Relaxed structures from a DFT study of an N dangling bond (backed by two Si) near the interface of Si4O5N2 on Si(001)

They can include metastable forms and reference structures, such as a clean host or a free molecule. Learned potentials proposed many of the starting structures, and made any amorphous part.

A reaction's end (H6N22O54Si154), relaxed in r2SCAN:
236
Lattice="11.5491 0 0 0 11.5491 0 -0.5436 -0.5228 28.8671" pbc="T T T"
O 10.91 7.28 0.159
O 0.388 11.348 0.305
O 3.297 11.318 0.329
Si 10.294 11.415 0.515
Si 9.302 3.838 0.573
O 5.151 6.027 0.584
Si 4.56 7.534 0.643
Si 4.939 11.251 0.628
Si 2.206 3.544 0.656
Si 5.202 3.285 0.829
Si 9.476 7.439 1.01
Si 2.263 7.58 1.015
Si 1.839 11.345 1.126
Si 9.56 1.787 1.821
O 5.55 8.073 1.823
Si 5.47 5.242 2.033
Si 1.788 5.516 2.018
Si 9.55 9.573 1.966
Si 5.486 1.457 2.135
Si 1.839 1.821 2.238
Si 9.371 5.508 2.235
Si 5.53 9.66 2.284
Si 1.814 9.415 2.381
Si 7.581 1.718 3.268
Si 11.354 1.857 3.416
Si 7.383 5.605 3.421
Si 11.401 5.553 3.428
Si 7.611 9.647 3.391
Si 3.645 5.558 3.501
Si 11.337 9.45 3.518
Si 3.699 1.72 3.633
Si 3.686 9.562 3.739
Si 7.493 3.648 4.736
Si 7.494 7.608 4.709
Si 7.581 -0.07 4.82
Si 11.352 7.492 4.814
Si 11.361 11.445 4.785
Si 3.698 3.685 4.914
Si 11.376 3.7 4.863
Si 3.695 7.508 4.873
Si 3.642 11.443 5.053
Si 9.405 7.53 6.139
Si 9.476 -0.109 6.194
Si 1.746 3.682 6.237
Si 5.641 3.671 6.218
Si 9.411 3.699 6.165
Si 1.733 7.531 6.187
Si 5.636 7.553 6.186
Si 5.657 11.423 6.224
Si 1.667 11.432 6.254
Si 9.417 5.628 7.543
Si 1.707 9.473 7.536
Si 9.444 9.476 7.511
Si 1.723 1.779 7.613
Si 5.625 1.765 7.594
Si 9.453 1.791 7.572
Si 1.744 5.627 7.579
Si 5.647 5.625 7.554
Si 5.616 9.479 7.554
Si 3.679 1.753 8.922
Si 7.536 1.759 8.945
Si 3.697 5.633 8.917
Si 11.353 5.632 8.927
Si 3.647 9.496 8.872
Si 7.538 9.489 8.911
Si 11.357 9.485 8.905
Si 11.364 1.78 8.959
Si 7.532 5.63 8.951
Si -0.174 -0.161 10.313
Si 3.66 -0.168 10.285
Si 7.525 -0.16 10.321
Si -0.175 3.697 10.295
Si 3.685 3.678 10.261
Si 7.522 3.682 10.277
Si -0.173 7.587 10.274
Si 3.661 7.597 10.256
Si 7.533 7.583 10.282
Si 9.437 3.646 11.619
Si 1.772 3.66 11.636
Si 5.598 3.687 11.629
Si 9.464 7.608 11.631
Si 5.585 7.663 11.61
Si 1.764 -0.169 11.688
Si 5.566 -0.159 11.663
Si 9.457 -0.153 11.684
Si 1.748 7.562 11.657
Si 9.481 5.616 12.844
Si 5.539 5.698 12.847
Si 5.566 1.761 13.017
Si 1.757 5.589 12.963
Si 1.748 1.758 13.06
Si 9.445 1.763 13.057
Si 1.804 9.466 13.083
Si 5.617 9.526 13.113
Si 9.45 9.496 13.078
Si 7.516 5.778 14.044
Si -0.212 5.439 14.249
Si 3.697 5.676 14.308
Si -0.182 1.712 14.442
Si 7.482 1.73 14.383
Si 3.677 1.814 14.437
Si -0.152 9.423 14.404
Si 3.716 9.462 14.53
Si 7.558 9.629 14.519
Si 7.332 3.863 15.291
Si -0.122 7.364 15.528
Si 7.528 7.552 15.593
Si 3.616 3.81 15.745
Si -0.181 -0.231 15.814
Si 3.741 -0.098 15.82
Si -0.261 3.616 15.838
Si 3.735 7.475 15.874
Si 7.626 -0.007 16.061
Si 9.07 3.863 16.754
Si 5.625 4.447 16.805
Si 9.488 7.085 16.772
Si 1.686 6.877 16.93
Si 1.753 0.174 17.027
H 1.734 1.672 17.04
Si 5.779 6.801 16.951
Si 1.709 4.368 17.065
Si 5.587 -0.037 17.317
N 9.288 5.432 17.419
Si 9.685 -0.026 17.483
O 8.306 2.764 17.787
O 1.375 7.846 18.228
O 5.373 10.112 18.213
N 5.659 1.344 18.442
O 6.043 3.957 18.353
N 9.777 7.642 18.408
O 10.239 1.13 18.547
O 2 3.687 18.539
O 6.276 6.977 18.513
O 9.48 10.245 18.464
Si 6.905 2.603 18.615
Si 9.711 6.017 18.949
Si 1.85 -0.058 19.362
Si 9.391 8.942 19.416
O 11.136 5.45 19.466
N 3.566 -0.107 19.617
O 3.424 8.664 19.56
Si 4.433 9.938 19.553
Si 1.815 8.369 19.687
Si 4.543 1.319 19.803
Si 7.138 7.073 19.884
Si 10.877 1.318 20.047
N 1.051 1.48 19.955
Si 1.929 3.035 20.028
N 7.801 8.675 20.007
O 7.41 2.328 20.121
N 8.491 5.944 20.128
N 1.191 9.985 20.051
N 3.487 2.52 20.576
O 1.371 7.099 20.677
O 7.567 -0.295 20.817
Si 0.461 5.696 20.826
O 10.373 9.018 20.758
O 5.417 9.707 20.817
O 10.604 -0.015 20.911
O 10.169 2.489 20.933
O 1.322 4.286 20.948
H 6.158 6.85 20.948
Si 7.021 9.751 21.067
Si 7.047 1.19 21.243
Si -0.099 10.184 21.174
N 5.37 1.157 21.356
Si 9.037 5.678 21.726
N 10.757 5.914 22.024
H 2.901 0.517 22.093
Si 3.876 1.612 22.085
O 8.651 4.182 22.23
Si 9.249 2.684 22.271
O 7.998 1.663 22.465
O 8.107 6.675 22.607
O 7.328 9.269 22.6
O 0.538 10.357 22.663
Si 7.218 7.821 23.313
O 5.634 7.438 23.366
O 10.102 2.54 23.643
O 3.951 2.035 23.656
Si -0.42 6.224 23.69
O 10.611 7.737 24.078
Si 0.988 10.874 24.158
H 6.993 4.5 24.259
N 0.897 5.535 24.308
O 3.215 8.091 24.34
O 2.481 -0.059 24.387
H 9.744 4.499 24.532
O 9.658 5.47 24.464
O 0.01 0.547 24.586
Si 4.69 7.511 24.686
Si 3.561 1.043 24.925
N 7.812 7.755 24.927
Si 10.469 1.665 24.965
N 0.85 9.444 25.095
N 7.115 4.936 25.163
Si 8.321 6.128 25.348
Si 10.87 8.739 25.341
O 4.892 0.261 25.426
O 4.617 6.019 25.357
O 9.768 9.911 25.463
O 9.189 0.917 25.614
Si 2.181 8.479 25.557
N 5.36 8.615 25.828
Si 1.353 5.569 25.898
O 10.96 2.787 26.006
N 7.253 10.555 26.033
O 3.025 1.957 26.145
Si 7.033 8.84 26.053
Si 5.723 5.137 26.172
O 1.876 7.076 26.296
Si 8.879 11.015 26.264
O 2.476 4.492 26.431
O 2.939 9.42 26.63
Si 5.909 -0.078 26.658
O 10.891 7.901 26.718
N 5.098 3.671 26.798
N 8.876 6.159 26.935
Si 3.39 3.304 27.014
N 0.018 5.246 27.011
Si 4.42 9.114 27.167
O 6.479 1.296 27.302
Si -0.371 3.623 27.374
O 6.307 6.03 27.409
Si 10.482 6.495 27.424
O 7.453 8.379 27.559
Si 6.081 2.753 27.93
N 5.084 10.539 27.884
O 9.202 11.018 27.855
Si 7.63 6.796 27.96
O 0.732 2.797 28.203
O 4.345 7.897 28.212
O 9.917 3.617 28.36
O 7.452 3.437 28.454
H 1.194 7.312 28.533
N 3.199 2.982 28.735

A reaction's end (H6N22O54Si154), relaxed in r2SCAN:
236
Lattice="11.5491 0 0 0 11.5491 0 -0.5436 -0.5228 28.8671" pbc="T T T"
O 10.925 7.252 0.143
O 3.298 11.324 0.33
O 0.392 11.353 0.3
Si 10.297 11.419 0.496
Si 2.191 3.56 0.649
Si 9.3 3.84 0.552
O 5.156 6.024 0.594
Si 4.94 11.25 0.623
Si 4.569 7.531 0.653
Si 5.184 3.284 0.814
Si 9.486 7.431 0.981
Si 2.267 7.582 0.996
Si 1.84 11.351 1.122
Si 9.561 1.79 1.807
O 5.535 8.064 1.856
Si 9.558 9.565 1.944
Si 5.47 5.23 2.035
Si 1.79 5.526 2.018
Si 5.481 1.459 2.129
Si 1.836 1.828 2.232
Si 9.378 5.509 2.22
Si 5.53 9.66 2.285
Si 1.816 9.414 2.369
Si 7.581 1.719 3.257
Si 11.351 1.857 3.41
Si 7.391 5.6 3.412
Si 11.4 5.556 3.424
Si 7.62 9.644 3.378
Si 3.646 5.56 3.502
Si 11.337 9.451 3.507
Si 3.696 1.722 3.629
Si 3.683 9.566 3.736
Si 7.495 3.647 4.731
Si 7.497 7.606 4.7
Si 7.582 -0.072 4.809
Si 11.351 7.496 4.809
Si 11.36 11.444 4.779
Si 3.696 3.686 4.912
Si 11.376 3.702 4.858
Si 3.696 7.512 4.871
Si 3.638 11.446 5.051
Si 9.404 7.532 6.136
Si 9.473 -0.109 6.191
Si 1.744 3.682 6.235
Si 5.642 3.672 6.213
Si 9.412 3.699 6.162
Si 1.732 7.534 6.184
Si 5.639 7.556 6.181
Si 5.658 11.423 6.217
Si 1.663 11.434 6.253
Si 9.416 5.629 7.54
Si 1.706 9.474 7.535
Si 9.44 9.477 7.512
Si 1.722 1.781 7.612
Si 5.625 1.765 7.59
Si 9.451 1.792 7.57
Si 1.743 5.628 7.576
Si 5.647 5.627 7.551
Si 5.617 9.48 7.552
Si 3.679 1.754 8.92
Si 7.534 1.761 8.945
Si 3.696 5.635 8.915
Si 11.352 5.633 8.925
Si 3.647 9.497 8.871
Si 7.534 9.49 8.916
Si 11.355 9.486 8.906
Si 11.363 1.781 8.958
Si 7.531 5.632 8.951
Si -0.175 -0.158 10.313
Si 3.66 -0.166 10.285
Si 7.522 -0.156 10.325
Si -0.176 3.699 10.294
Si 3.684 3.68 10.261
Si 7.519 3.685 10.279
Si -0.175 7.588 10.275
Si 3.659 7.597 10.255
Si 7.528 7.582 10.288
Si 9.437 3.649 11.619
Si 1.77 3.663 11.637
Si 5.595 3.69 11.634
Si 9.463 7.609 11.634
Si 5.577 7.659 11.619
Si 1.764 -0.166 11.689
Si 5.562 -0.155 11.67
Si 9.456 -0.149 11.686
Si 1.748 7.561 11.658
Si 9.48 5.616 12.849
Si 5.529 5.694 12.864
Si 5.559 1.767 13.027
Si 1.755 5.589 12.969
Si 1.748 1.762 13.062
Si 9.444 1.768 13.06
Si 1.804 9.467 13.081
Si 5.615 9.526 13.117
Si 9.45 9.5 13.079
Si 7.515 5.779 14.048
Si -0.213 5.444 14.258
Si 3.683 5.669 14.334
Si -0.18 1.717 14.445
Si 7.481 1.732 14.386
Si -0.15 9.428 14.403
Si 3.669 1.826 14.451
Si 3.711 9.464 14.532
Si 7.558 9.625 14.521
Si 7.328 3.865 15.295
Si -0.127 7.373 15.533
Si 7.536 7.549 15.6
Si -0.183 -0.227 15.816
Si 3.738 -0.093 15.821
Si -0.263 3.617 15.847
Si 3.602 3.808 15.796
Si 3.734 7.482 15.883
Si 7.624 -0.01 16.058
Si 9.07 3.859 16.754
Si 5.628 4.452 16.816
Si 9.493 7.081 16.79
Si 1.682 6.897 16.934
Si 1.751 0.191 17.028
Si 5.781 6.806 16.953
H 1.745 1.694 17.075
Si 1.681 4.402 17.105
Si 5.585 -0.032 17.312
N 9.306 5.421 17.429
Si 9.678 -0.043 17.479
O 8.31 2.758 17.785
O 1.361 7.848 18.246
O 5.37 10.121 18.214
N 5.653 1.353 18.437
O 6.053 3.962 18.364
N 9.777 7.627 18.432
O 10.241 1.114 18.539
O 6.283 6.986 18.508
O 9.472 10.23 18.464
Si 6.911 2.604 18.616
O 1.894 3.83 18.671
Si 9.693 6.001 18.968
Si 1.851 -0.064 19.356
Si 9.382 8.934 19.431
O 11.151 5.459 19.493
N 3.565 -0.096 19.621
O 3.417 8.682 19.555
Si 4.44 9.947 19.556
Si 1.81 8.411 19.683
Si 4.556 1.317 19.803
Si 7.127 7.058 19.896
Si 10.846 1.319 20.045
N 1.036 1.482 19.959
Si 1.94 2.965 20.023
N 7.797 8.661 20.024
O 7.418 2.313 20.114
N 8.47 5.914 20.132
N 1.181 10.007 20.054
N 3.484 2.522 20.595
O 1.351 7.162 20.707
O 7.565 -0.306 20.806
O 10.378 9.026 20.761
O 5.414 9.713 20.82
O 10.6 -0.005 20.923
O 10.157 2.513 20.9
Si 0.347 5.87 20.87
H 6.114 6.834 20.925
O 1.308 4.335 21.133
Si 7.02 9.741 21.085
Si 7.066 1.18 21.243
Si -0.104 10.194 21.197
N 5.381 1.164 21.349
Si 8.976 5.663 21.761
N 10.684 5.951 22.038
H 2.922 0.487 22.085
Si 3.898 1.577 22.104
H 1.417 4.25 22.113
O 8.62 4.154 22.224
Si 9.26 2.68 22.28
O 8.01 1.648 22.462
O 8.019 6.695 22.544
O 7.315 9.282 22.617
O 0.557 10.365 22.666
Si 7.197 7.828 23.337
O 5.608 7.462 23.36
O 10.192 2.439 23.559
O 3.946 2.03 23.658
Si 10.997 6.149 23.767
O 10.717 7.759 24.06
N 0.867 5.434 24.202
Si 1.005 10.866 24.179
H 7.065 4.36 24.345
O 3.215 8.112 24.331
O 2.508 -0.075 24.372
O 9.61 5.528 24.418
O 0.041 0.529 24.616
Si 4.684 7.523 24.691
Si 3.572 1.024 24.938
Si 10.486 1.653 24.943
N 7.806 7.744 24.928
N 0.864 9.459 25.123
N 7.096 4.947 25.166
Si 8.377 6.077 25.307
Si 10.884 8.737 25.338
O 4.913 0.256 25.413
O 4.598 6.036 25.366
O 9.778 9.911 25.449
O 9.188 0.914 25.573
Si 2.174 8.46 25.551
Si 1.322 5.512 25.809
N 5.36 8.626 25.829
O 11 2.74 25.996
Si 7.042 8.829 26.047
N 7.261 10.55 26.032
O 3.032 1.929 26.155
Si 5.721 5.148 26.162
O 1.829 7.027 26.203
Si 8.889 11.017 26.241
O 2.457 4.454 26.364
Si 5.922 -0.084 26.657
O 10.886 7.905 26.721
O 2.928 9.353 26.668
N 5.085 3.676 26.787
N 8.87 6.154 26.929
Si 3.381 3.302 26.998
N 0.005 5.233 26.956
Si 4.429 9.101 27.175
O 6.476 1.299 27.297
Si -0.391 3.617 27.336
O 6.29 6.033 27.414
Si 10.475 6.482 27.397
O 7.447 8.379 27.561
O 9.216 11.037 27.836
Si 6.067 2.757 27.917
Si 7.631 6.788 27.935
N 5.078 10.543 27.88
O 0.705 2.821 28.214
O 4.386 7.899 28.238
O 9.885 3.603 28.31
O 7.424 3.442 28.475
H 1.213 7.297 28.504
N 3.181 2.997 28.725

A reaction's end (H6N22O54Si154), relaxed in r2SCAN:
236
Lattice="11.5491 0 0 0 11.5491 0 -0.5436 -0.5228 28.8671" pbc="T T T"
O 10.911 7.352 0.13
O 3.306 11.327 0.337
O 0.398 11.352 0.31
Si 10.303 11.423 0.505
Si 9.306 3.846 0.558
O 5.14 6.034 0.586
Si 4.56 7.546 0.646
Si 4.949 11.26 0.631
Si 2.199 3.553 0.657
Si 5.194 3.287 0.827
Si 9.48 7.463 0.995
Si 2.262 7.592 1.017
Si 1.847 11.353 1.131
Si 9.564 1.796 1.812
O 5.546 8.076 1.836
Si 5.472 5.245 2.027
Si 1.795 5.526 2.019
Si 9.553 9.586 1.966
Si 5.489 1.464 2.14
Si 1.842 1.829 2.241
Si 9.396 5.524 2.213
Si 5.535 9.665 2.286
Si 1.82 9.423 2.387
Si 7.588 1.722 3.264
Si 11.355 1.86 3.414
Si 7.4 5.609 3.401
Si 11.409 5.559 3.428
Si 7.617 9.652 3.391
Si 3.652 5.563 3.502
Si 11.34 9.458 3.518
Si 3.701 1.724 3.636
Si 3.692 9.568 3.743
Si 7.501 3.656 4.727
Si 7.502 7.607 4.701
Si 7.584 -0.065 4.819
Si 11.357 7.498 4.813
Si 11.364 11.45 4.786
Si 3.702 3.69 4.914
Si 11.38 3.704 4.86
Si 3.7 7.513 4.873
Si 3.645 11.448 5.056
Si 9.409 7.531 6.136
Si 9.478 -0.107 6.194
Si 1.749 3.684 6.236
Si 5.648 3.675 6.212
Si 9.415 3.702 6.162
Si 1.738 7.534 6.187
Si 5.644 7.554 6.182
Si 5.661 11.426 6.224
Si 1.669 -0.114 6.256
Si 9.42 5.629 7.541
Si 1.711 9.474 7.536
Si 9.446 9.477 7.51
Si 1.726 1.782 7.613
Si 5.629 1.769 7.593
Si 9.455 1.794 7.571
Si 1.747 5.628 7.578
Si 5.651 5.626 7.552
Si 5.62 9.479 7.551
Si 3.683 1.753 8.921
Si 7.538 1.76 8.945
Si 3.7 5.632 8.915
Si 7.535 5.63 8.95
Si 11.356 5.631 8.926
Si 3.651 9.494 8.871
Si 7.54 9.488 8.91
Si 11.359 9.484 8.904
Si 11.366 1.78 8.958
Si -0.173 -0.162 10.311
Si 3.663 -0.169 10.284
Si 7.526 -0.161 10.319
Si -0.173 3.696 10.295
Si 3.687 3.677 10.261
Si 7.524 3.682 10.277
Si -0.172 7.585 10.273
Si 3.663 7.595 10.255
Si 7.534 7.582 10.281
Si 9.439 3.644 11.618
Si 1.773 3.658 11.636
Si 5.6 3.684 11.631
Si 9.465 7.605 11.63
Si 5.586 7.659 11.611
Si 1.766 -0.172 11.686
Si 5.569 -0.162 11.663
Si 9.458 -0.157 11.683
Si 1.75 7.559 11.656
Si 9.482 5.612 12.843
Si 5.54 5.695 12.85
Si 5.567 1.757 13.018
Si 1.757 5.586 12.964
Si 1.748 1.754 13.059
Si 9.444 1.759 13.055
Si 1.805 9.461 13.082
Si 5.618 9.521 13.113
Si 9.451 9.492 13.076
Si 7.518 5.769 14.046
Si -0.214 5.437 14.251
Si 3.697 5.673 14.31
Si -0.184 1.705 14.439
Si 7.483 1.723 14.386
Si 3.677 1.807 14.435
Si -0.152 9.417 14.402
Si 3.715 9.458 14.529
Si 7.56 9.62 14.519
Si 7.332 3.856 15.297
Si -0.127 7.361 15.534
Si 7.53 7.542 15.594
Si 3.618 3.803 15.743
Si -0.187 -0.238 15.813
Si 3.739 -0.103 15.82
Si -0.266 3.607 15.834
Si 3.733 7.473 15.877
Si 7.623 -0.018 16.061
Si 9.068 3.851 16.762
Si 5.623 4.439 16.808
Si 9.485 7.075 16.781
Si 5.778 6.793 16.948
Si 1.685 6.868 16.928
Si 1.747 0.172 17.023
H 1.731 1.671 17.043
Si 1.706 4.36 17.051
Si 5.584 -0.046 17.315
N 9.294 5.419 17.433
Si 9.679 -0.042 17.482
O 8.304 2.758 17.802
O 5.367 10.104 18.216
O 1.361 7.807 18.251
N 5.653 1.335 18.441
O 6.039 3.949 18.358
N 9.761 7.63 18.424
O 10.234 1.116 18.543
O 1.982 3.696 18.54
O 6.283 6.968 18.509
O 9.477 10.232 18.473
Si 6.898 2.594 18.622
Si 9.7 6.009 18.96
Si 1.84 -0.061 19.357
Si 9.384 8.934 19.43
O 11.14 5.476 19.488
N 3.555 -0.116 19.615
O 3.412 8.66 19.555
Si 4.428 9.932 19.554
Si 1.806 8.387 19.684
Si 4.536 1.306 19.799
Si 7.126 7.065 19.889
Si 10.86 1.311 20.046
N 1.038 1.479 19.955
Si 1.934 3.015 20.013
N 7.797 8.658 20.024
N 1.175 9.987 20.048
O 7.392 2.316 20.133
N 8.485 5.92 20.143
N 3.487 2.513 20.566
O 1.349 7.127 20.713
O 7.548 -0.313 20.794
Si 0.53 5.702 20.788
O 10.376 9.004 20.771
O 5.406 9.686 20.818
O 10.592 -0.021 20.913
O 10.135 2.487 20.917
O 1.34 4.284 20.947
H 6.136 6.823 20.939
Si 7.009 9.735 21.079
Si 7.026 1.163 21.24
Si -0.103 10.184 21.192
N 5.351 1.132 21.354
Si 8.921 5.613 21.757
H 2.87 0.531 22.087
Si 3.866 1.605 22.086
N 10.778 5.675 22.095
O 8.603 4.118 22.245
Si 9.225 2.618 22.284
H 10.936 4.691 22.363
O 7.972 1.609 22.475
O 8.077 6.702 22.565
O 7.319 9.274 22.612
O 0.556 10.375 22.664
Si 7.21 7.831 23.348
O 5.626 7.448 23.375
O 3.958 2.038 23.649
O 10.164 2.442 23.569
Si 11.025 6.23 23.872
O 10.674 7.836 23.931
Si 1.017 10.879 24.171
N 0.882 5.588 24.34
O 2.515 -0.063 24.378
H 7.065 4.362 24.36
O 9.63 5.576 24.45
O 3.212 8.099 24.355
O 0.046 0.54 24.616
Si 4.687 7.52 24.702
Si 3.578 1.048 24.93
N 7.818 7.756 24.941
Si 10.501 1.668 24.957
N 0.865 9.456 25.105
N 7.1 4.955 25.176
Si 8.371 6.089 25.335
Si 10.87 8.762 25.27
O 4.916 0.283 25.43
O 4.602 6.033 25.374
O 9.777 9.936 25.425
O 9.208 0.936 25.608
Si 2.184 8.484 25.579
N 5.364 8.631 25.834
Si 1.351 5.585 25.928
O 11.025 2.78 25.982
N 7.266 10.563 26.036
O 3.028 1.962 26.141
Si 7.043 8.842 26.057
Si 5.721 5.151 26.176
Si 8.894 11.029 26.248
O 1.891 7.086 26.336
O 2.471 4.495 26.436
O 10.862 7.852 26.6
O 2.945 9.436 26.641
Si 5.93 -0.065 26.665
N 5.094 3.679 26.801
Si 3.389 3.31 27.016
N 0.02 5.25 27.039
N 8.855 6.143 26.957
Si 4.428 9.131 27.173
O 6.5 1.311 27.308
Si -0.374 3.62 27.352
O 6.28 6.05 27.422
Si 10.46 6.494 27.403
O 7.453 8.388 27.568
O 9.23 11.017 27.839
Si 6.077 2.764 27.932
N 5.094 10.558 27.889
Si 7.618 6.798 27.958
O 0.714 2.805 28.22
O 4.351 7.924 28.23
O 9.885 3.572 28.3
O 7.424 3.464 28.491
H 1.188 7.331 28.54
N 3.19 2.984 28.736

A reaction's end (H6N22O54Si154), relaxed in r2SCAN:
236
Lattice="11.5491 0 0 0 11.5491 0 -0.5436 -0.5228 28.8671" pbc="T T T"
O 10.912 7.292 0.163
O 3.305 11.324 0.324
O 0.397 11.351 0.299
Si 10.302 11.418 0.498
Si 9.298 3.843 0.568
O 5.149 6.024 0.591
Si 4.947 11.252 0.625
Si 2.196 3.558 0.654
Si 4.572 7.535 0.651
Si 5.195 3.283 0.825
Si 9.468 7.448 1.004
Si 2.272 7.587 1.012
Si 1.847 11.351 1.119
Si 9.561 1.789 1.81
O 5.554 8.072 1.838
Si 5.471 5.235 2.036
Si 1.792 5.525 2.021
Si 9.552 9.58 1.959
Si 5.486 1.457 2.135
Si 1.837 1.827 2.232
Si 9.378 5.515 2.228
Si 5.534 9.663 2.285
Si 1.818 9.422 2.376
Si 7.584 1.72 3.263
Si 11.353 1.858 3.411
Si 7.389 5.603 3.416
Si 11.402 5.558 3.427
Si 7.616 9.652 3.389
Si 3.648 5.559 3.505
Si 11.338 9.454 3.512
Si 3.697 1.723 3.63
Si 3.688 9.565 3.738
Si 7.495 3.648 4.734
Si 7.497 7.609 4.704
Si 7.582 -0.067 4.818
Si 11.354 7.498 4.812
Si 11.362 11.447 4.782
Si 3.698 3.685 4.915
Si 11.377 3.702 4.859
Si 3.697 7.512 4.873
Si 3.64 11.446 5.051
Si 9.406 7.531 6.136
Si 9.476 -0.107 6.193
Si 1.744 3.682 6.237
Si 5.643 3.671 6.216
Si 9.413 3.7 6.163
Si 1.734 7.533 6.186
Si 5.639 7.555 6.184
Si 5.657 11.425 6.221
Si 1.666 11.434 6.254
Si 9.417 5.629 7.541
Si 1.707 9.474 7.535
Si 9.443 9.478 7.51
Si 1.723 1.78 7.613
Si 5.625 1.766 7.594
Si 9.453 1.792 7.571
Si 1.743 5.628 7.578
Si 5.647 5.626 7.553
Si 5.616 9.481 7.552
Si 3.678 1.753 8.922
Si 7.535 1.76 8.945
Si 3.697 5.633 8.916
Si 11.353 5.632 8.927
Si 3.647 9.496 8.871
Si 7.537 9.49 8.911
Si 11.356 9.485 8.905
Si 11.363 1.78 8.96
Si 7.532 5.63 8.95
Si -0.176 -0.161 10.313
Si 3.659 -0.168 10.285
Si 7.523 -0.159 10.322
Si -0.176 3.697 10.296
Si 3.684 3.678 10.262
Si 7.521 3.682 10.278
Si -0.175 7.587 10.274
Si 3.66 7.597 10.255
Si 7.531 7.583 10.282
Si 9.436 3.646 11.62
Si 1.77 3.66 11.638
Si 5.596 3.687 11.632
Si 9.462 7.608 11.631
Si 5.582 7.662 11.611
Si 1.763 -0.17 11.689
Si 5.564 -0.159 11.664
Si 9.455 -0.154 11.685
Si 1.747 7.561 11.656
Si 9.479 5.615 12.845
Si 5.536 5.697 12.851
Si 5.562 1.76 13.02
Si 1.754 5.589 12.965
Si 1.745 1.757 13.062
Si 9.442 1.762 13.059
Si 1.803 9.464 13.082
Si 5.614 9.525 13.114
Si 9.448 9.496 13.078
Si 7.515 5.777 14.046
Si -0.215 5.439 14.253
Si 3.693 5.675 14.313
Si -0.184 1.71 14.444
Si 7.479 1.726 14.386
Si 3.673 1.814 14.441
Si -0.153 9.421 14.402
Si 3.712 9.461 14.531
Si 7.555 9.626 14.519
Si 7.327 3.861 15.291
Si -0.127 7.365 15.532
Si 7.528 7.55 15.595
Si -0.185 -0.236 15.814
Si 3.734 -0.099 15.822
Si -0.265 3.614 15.84
Si 3.61 3.809 15.752
Si 3.732 7.475 15.878
Si 7.62 -0.013 16.063
Si 9.066 3.859 16.753
Si 5.622 4.446 16.806
Si 9.485 7.085 16.78
Si 1.682 6.881 16.934
Si 1.746 0.173 17.032
H 1.729 1.671 17.049
Si 5.778 6.799 16.953
Si 1.701 4.373 17.072
Si 5.579 -0.042 17.319
N 9.285 5.429 17.416
Si 9.68 -0.041 17.482
O 8.302 2.76 17.786
O 1.365 7.846 18.235
O 5.361 10.109 18.217
N 5.649 1.343 18.439
O 6.04 3.953 18.353
N 9.772 7.633 18.421
O 10.241 1.117 18.537
O 6.279 6.973 18.512
O 9.47 10.233 18.468
Si 6.9 2.599 18.614
O 1.98 3.709 18.557
Si 9.698 6.005 18.952
Si 1.842 -0.057 19.369
Si 9.383 8.934 19.429
O 11.13 5.438 19.463
N 3.558 -0.106 19.623
O 3.411 8.664 19.569
Si 4.425 9.936 19.56
Si 1.802 8.372 19.694
Si 4.538 1.317 19.802
Si 7.133 7.058 19.891
Si 10.865 1.321 20.041
N 1.043 1.484 19.958
Si 1.921 3.036 20.036
N 7.795 8.661 20.02
O 7.403 2.317 20.118
N 8.481 5.919 20.127
N 1.181 9.988 20.062
N 3.482 2.522 20.578
O 1.352 7.098 20.684
O 7.556 -0.305 20.811
Si 0.441 5.697 20.822
O 10.367 9.024 20.771
O 5.408 9.7 20.821
O 10.599 -0.007 20.917
O 10.144 2.503 20.896
H 6.139 6.829 20.94
O 1.321 4.291 20.98
Si 7.013 9.741 21.076
Si 7.047 1.181 21.243
Si -0.107 10.193 21.188
N 5.367 1.155 21.355
Si 9.009 5.643 21.735
N 10.744 5.867 22.033
H 2.897 0.522 22.096
Si 3.877 1.611 22.082
O 8.619 4.154 22.23
Si 9.253 2.672 22.266
O 8 1.647 22.463
O 8.095 6.693 22.562
O 7.317 9.271 22.61
O 0.536 10.373 22.677
Si 7.228 7.817 23.323
O 5.639 7.43 23.37
O 10.181 2.452 23.561
O 3.946 2.051 23.653
H 1.242 4.718 23.743
Si 10.957 6.163 23.721
O 10.799 7.749 24.072
Si 1.008 10.894 24.167
H 7.073 4.381 24.339
N 0.859 5.464 24.31
O 3.225 8.096 24.338
O 2.517 -0.067 24.374
O 9.644 5.536 24.463
O 0.058 0.561 24.632
Si 4.705 7.516 24.69
Si 3.581 1.042 24.921
Si 10.488 1.675 24.942
N 7.833 7.751 24.926
N 0.876 9.488 25.13
N 7.107 4.954 25.17
Si 8.382 6.087 25.322
Si 10.903 8.759 25.344
O 4.916 0.275 25.423
O 4.597 6.031 25.375
O 9.788 9.921 25.429
Si 2.195 8.506 25.545
O 9.208 0.929 25.598
N 5.376 8.624 25.823
O 11.002 2.793 25.977
Si 1.347 5.552 25.965
Si 7.058 8.835 26.039
N 7.272 10.557 26.025
O 3.028 1.953 26.139
Si 5.73 5.148 26.168
O 1.809 7.08 26.216
Si 8.9 11.023 26.24
O 2.475 4.472 26.394
Si 5.933 -0.077 26.656
O 10.877 7.918 26.721
O 2.957 9.384 26.657
N 5.095 3.675 26.794
N 8.867 6.157 26.947
Si 3.401 3.29 27.015
N 0.004 5.26 27.01
Si 4.452 9.106 27.174
O 6.492 1.302 27.303
Si -0.395 3.62 27.35
O 6.29 6.038 27.417
Si 10.456 6.514 27.426
O 7.452 8.385 27.557
O 9.228 11.018 27.833
Si 6.079 2.757 27.928
N 5.099 10.543 27.883
Si 7.623 6.798 27.95
O 0.722 2.833 28.2
O 4.373 7.891 28.221
O 9.889 3.599 28.323
O 7.431 3.452 28.478
H 1.208 7.308 28.524
N 3.19 2.989 28.731
